Relaxed structures from a DFT study of SiCl3OC(CH3)(CHC(CH3)(O)) adsorbed on Si-terminated NiSi2(111)

They can include metastable forms and reference structures, such as a clean host or a free molecule. Learned potentials proposed many of the starting structures, and made any amorphous part.

A slab (C5Cl3H7Ni48O2Si97), relaxed in rev-vdW-DF2 with the first 72 atoms held:
162
Lattice="13.3188 0 0 -6.6594 11.5344 0 0 0 30" pbc="T T F"
Si 2.22 0 6
Si 8.879 0 6
Si -1.11 1.922 6
Si 5.549 1.922 6
Si 2.22 3.845 6
Si 8.879 3.845 6
Si -1.11 5.767 6
Si 5.55 5.767 6
Si -4.44 7.69 6
Si 2.22 7.69 6
Si -1.11 9.612 6
Si 5.55 9.612 6
Ni 4.44 0 6.785
Ni 11.099 0 6.785
Ni 1.11 1.922 6.785
Ni 7.769 1.922 6.785
Ni -2.22 3.845 6.785
Ni 4.44 3.845 6.785
Ni 1.11 5.767 6.785
Ni 7.769 5.767 6.785
Ni -2.22 7.69 6.785
Ni 4.44 7.69 6.785
Ni -5.549 9.612 6.785
Ni 1.11 9.612 6.785
Si 0 0 7.57
Si 6.659 0 7.57
Si 3.33 1.922 7.57
Si 9.989 1.922 7.57
Si 0 3.845 7.57
Si 6.659 3.845 7.57
Si -3.33 5.767 7.57
Si 3.33 5.767 7.57
Si 0 7.69 7.57
Si 6.659 7.69 7.57
Si -3.33 9.612 7.57
Si 3.33 9.612 7.57
Si 4.44 0 9.139
Si 11.099 0 9.139
Si 1.11 1.922 9.139
Si 7.769 1.922 9.139
Si -2.22 3.845 9.139
Si 4.44 3.845 9.139
Si 1.11 5.767 9.139
Si 7.769 5.767 9.139
Si -2.22 7.69 9.139
Si 4.44 7.69 9.139
Si -5.549 9.612 9.139
Si 1.11 9.612 9.139
Ni 0 0 9.924
Ni 6.659 0 9.924
Ni 3.33 1.922 9.924
Ni 9.989 1.922 9.924
Ni 0 3.845 9.924
Ni 6.659 3.845 9.924
Ni -3.33 5.767 9.924
Ni 3.33 5.767 9.924
Ni 0 7.69 9.924
Ni 6.659 7.69 9.924
Ni -3.33 9.612 9.924
Ni 3.33 9.612 9.924
Si 2.22 0 10.709
Si 8.879 0 10.709
Si -1.11 1.922 10.709
Si 5.549 1.922 10.709
Si 2.22 3.845 10.709
Si 8.879 3.845 10.709
Si -1.11 5.767 10.709
Si 5.55 5.767 10.709
Si -4.44 7.69 10.709
Si 2.22 7.69 10.709
Si -1.11 9.612 10.709
Si 5.55 9.612 10.709
Si 0.004 0.011 12.284
Si 6.66 0.011 12.274
Si 3.336 1.936 12.278
Si 9.995 1.931 12.278
Si 0.007 3.855 12.276
Si 6.664 3.856 12.275
Si -3.32 5.775 12.276
Si 3.337 5.781 12.278
Si 0.004 7.7 12.273
Si 6.663 7.701 12.287
Si -3.326 9.623 12.281
Si 3.335 9.624 12.282
Ni 2.224 0.014 13.056
Ni 8.875 0.011 13.064
Ni -1.107 1.934 13.065
Ni 5.557 1.933 13.065
Ni 2.224 3.858 13.064
Ni 8.882 3.852 13.063
Ni -1.099 5.776 13.067
Ni 5.554 5.771 13.066
Ni -4.431 7.693 13.055
Ni 2.219 7.699 13.066
Ni -1.103 9.618 13.063
Ni 5.552 9.624 13.069
Si 4.438 0.006 13.847
Si 11.101 0.005 13.849
Si 1.113 1.929 13.847
Si -5.546 9.616 13.838
Si 7.77 1.929 13.858
Si -2.219 3.852 13.855
Si 4.441 3.851 13.859
Si 1.114 5.774 13.862
Si 7.771 5.776 13.851
Si -2.22 7.692 13.855
Si 4.447 7.695 13.854
Si 1.108 9.617 13.855
Si 8.882 0.008 15.441
Si 5.554 1.938 15.445
Si 8.883 3.849 15.442
Si 2.224 3.86 15.445
Si -1.101 5.774 15.447
Si 2.226 7.701 15.444
Si -1.112 9.621 15.442
Si 2.221 0.006 15.457
Si -1.104 1.937 15.462
Si 5.553 5.77 15.465
Si -4.429 7.693 15.454
Si 5.564 9.627 15.498
Ni 4.448 0.012 16.148
Ni 11.099 0.017 16.143
Ni 1.117 1.939 16.139
Ni 7.775 5.766 16.144
Ni 4.444 7.694 16.147
Ni -5.533 9.611 16.107
Ni 7.77 1.93 16.17
Ni -2.218 3.862 16.165
Ni 4.44 3.851 16.172
Ni 1.118 5.779 16.176
Ni -2.208 7.695 16.163
Ni 1.11 9.622 16.166
Si 6.654 0.008 16.888
Si 3.322 1.927 16.883
Si 9.992 1.93 16.886
Si 0.007 3.848 16.905
Si 6.664 3.864 16.913
Si -3.335 5.778 16.896
Si 3.346 5.786 16.905
Si 0.002 7.701 16.887
Si -3.346 9.625 16.899
Si 3.338 9.622 16.896
Si 0.012 0.026 16.977
Si 6.672 7.678 16.983
H 5.399 9.721 18.594
O 6.756 7.646 18.685
C 6.383 9.933 19.036
C 6.703 11.379 18.999
C 7.154 8.844 19.267
O 1.406 0.111 19.373
H 11.34 0.487 19.354
H -0.79 1.814 19.414
H -4.026 8.685 19.365
C 12.356 0.758 19.675
C -4.902 8.718 20.043
Cl 4.121 0.611 20.332
Cl 1.829 3.02 20.283
Si 2.13 1.009 20.509
H 8.399 7.761 20.587
H 12.404 0.644 20.77
H -4.764 9.537 20.754
Cl 1.516 0.486 22.393

A slab (C5Cl3H7Ni48O2Si97), relaxed in rev-vdW-DF2 with the first 72 atoms held:
162
Lattice="13.3188 0 0 -6.6594 11.5344 0 0 0 30" pbc="T T F"
Si 2.22 0 6
Si 8.879 0 6
Si -1.11 1.922 6
Si 5.549 1.922 6
Si 2.22 3.845 6
Si 8.879 3.845 6
Si -1.11 5.767 6
Si 5.55 5.767 6
Si -4.44 7.69 6
Si 2.22 7.69 6
Si -1.11 9.612 6
Si 5.55 9.612 6
Ni 4.44 0 6.785
Ni 11.099 0 6.785
Ni 1.11 1.922 6.785
Ni 7.769 1.922 6.785
Ni -2.22 3.845 6.785
Ni 4.44 3.845 6.785
Ni 1.11 5.767 6.785
Ni 7.769 5.767 6.785
Ni -2.22 7.69 6.785
Ni 4.44 7.69 6.785
Ni -5.549 9.612 6.785
Ni 1.11 9.612 6.785
Si 0 0 7.57
Si 6.659 0 7.57
Si 3.33 1.922 7.57
Si 9.989 1.922 7.57
Si 0 3.845 7.57
Si 6.659 3.845 7.57
Si -3.33 5.767 7.57
Si 3.33 5.767 7.57
Si 0 7.69 7.57
Si 6.659 7.69 7.57
Si -3.33 9.612 7.57
Si 3.33 9.612 7.57
Si 4.44 0 9.139
Si 11.099 0 9.139
Si 1.11 1.922 9.139
Si 7.769 1.922 9.139
Si -2.22 3.845 9.139
Si 4.44 3.845 9.139
Si 1.11 5.767 9.139
Si 7.769 5.767 9.139
Si -2.22 7.69 9.139
Si 4.44 7.69 9.139
Si -5.549 9.612 9.139
Si 1.11 9.612 9.139
Ni 0 0 9.924
Ni 6.659 0 9.924
Ni 3.33 1.922 9.924
Ni 9.989 1.922 9.924
Ni 0 3.845 9.924
Ni 6.659 3.845 9.924
Ni -3.33 5.767 9.924
Ni 3.33 5.767 9.924
Ni 0 7.69 9.924
Ni 6.659 7.69 9.924
Ni -3.33 9.612 9.924
Ni 3.33 9.612 9.924
Si 2.22 0 10.709
Si 8.879 0 10.709
Si -1.11 1.922 10.709
Si 5.549 1.922 10.709
Si 2.22 3.845 10.709
Si 8.879 3.845 10.709
Si -1.11 5.767 10.709
Si 5.55 5.767 10.709
Si -4.44 7.69 10.709
Si 2.22 7.69 10.709
Si -1.11 9.612 10.709
Si 5.55 9.612 10.709
Si 0.007 0.013 12.279
Si 6.664 0.009 12.285
Si 3.335 1.933 12.284
Si 9.994 1.934 12.278
Si 0.005 3.854 12.275
Si 6.665 3.856 12.283
Si -3.322 5.784 12.272
Si 3.338 5.776 12.279
Si 0.008 7.696 12.276
Si 6.67 7.705 12.274
Si -3.324 9.624 12.284
Si 3.338 9.623 12.273
Ni 2.224 0.012 13.067
Ni 8.89 0.005 13.058
Ni -1.106 1.934 13.068
Ni 5.553 1.932 13.066
Ni 2.22 3.855 13.061
Ni 8.89 3.864 13.059
Ni -1.107 5.772 13.065
Ni 5.56 5.785 13.061
Ni -4.434 7.697 13.072
Ni 2.229 7.7 13.063
Ni -1.102 9.613 13.057
Ni 5.554 9.621 13.065
Si 4.45 0.005 13.847
Si 7.773 1.927 13.832
Si 4.443 3.851 13.839
Si 11.102 0.005 13.856
Si 1.116 1.929 13.86
Si -2.217 3.852 13.86
Si 1.112 5.774 13.852
Si 7.774 5.775 13.861
Si -2.212 7.694 13.855
Si 4.445 7.698 13.857
Si -5.545 9.623 13.856
Si 1.113 9.62 13.854
Si -1.102 1.935 15.449
Si 8.883 3.861 15.436
Si -1.101 5.772 15.444
Si 5.561 5.781 15.439
Si 2.23 7.701 15.441
Si 5.554 9.627 15.443
Si 2.234 0.013 15.478
Si 8.893 0.006 15.453
Si 5.545 1.922 15.505
Si 2.219 3.859 15.457
Si -4.43 7.705 15.451
Si -1.105 9.609 15.457
Ni 7.784 1.936 16.11
Ni 4.444 3.871 16.123
Ni -2.205 11.528 16.121
Ni 11.108 0.01 16.168
Ni 1.114 1.937 16.159
Ni -2.215 3.853 16.173
Ni 1.11 5.786 16.159
Ni 7.776 5.78 16.177
Ni -2.212 7.684 16.164
Ni 4.449 7.705 16.168
Ni -5.551 9.618 16.162
Ni 1.122 9.616 16.153
Si 0.01 0.017 16.894
Si 9.979 1.93 16.887
Si 6.649 3.837 16.892
Si 0.012 3.853 16.909
Si -3.323 5.774 16.887
Si 3.337 5.777 16.879
Si 0.012 7.71 16.902
Si 6.665 7.704 16.891
Si -3.316 9.622 16.907
Si 3.328 9.625 16.909
Si 3.341 1.976 16.998
Si 0.053 11.52 16.982
H 4.382 0.002 18.721
O 6.811 0.095 18.68
C 3.57 1.942 19.042
C 4.693 0.986 19.083
C 6.036 1.113 19.233
H 2.05 0.439 19.334
H 7.703 2.456 19.399
O 3.946 3.263 19.434
H 1.447 2.103 19.502
C 2.301 1.443 19.712
C 6.839 2.113 19.989
H 6.239 2.973 20.303
Cl 1.611 4.995 20.385
Cl 4.821 5.877 20.375
Si 3.528 4.313 20.588
H 2.447 1.364 20.802
H 7.243 1.62 20.891
Cl 3.74 3.518 22.463
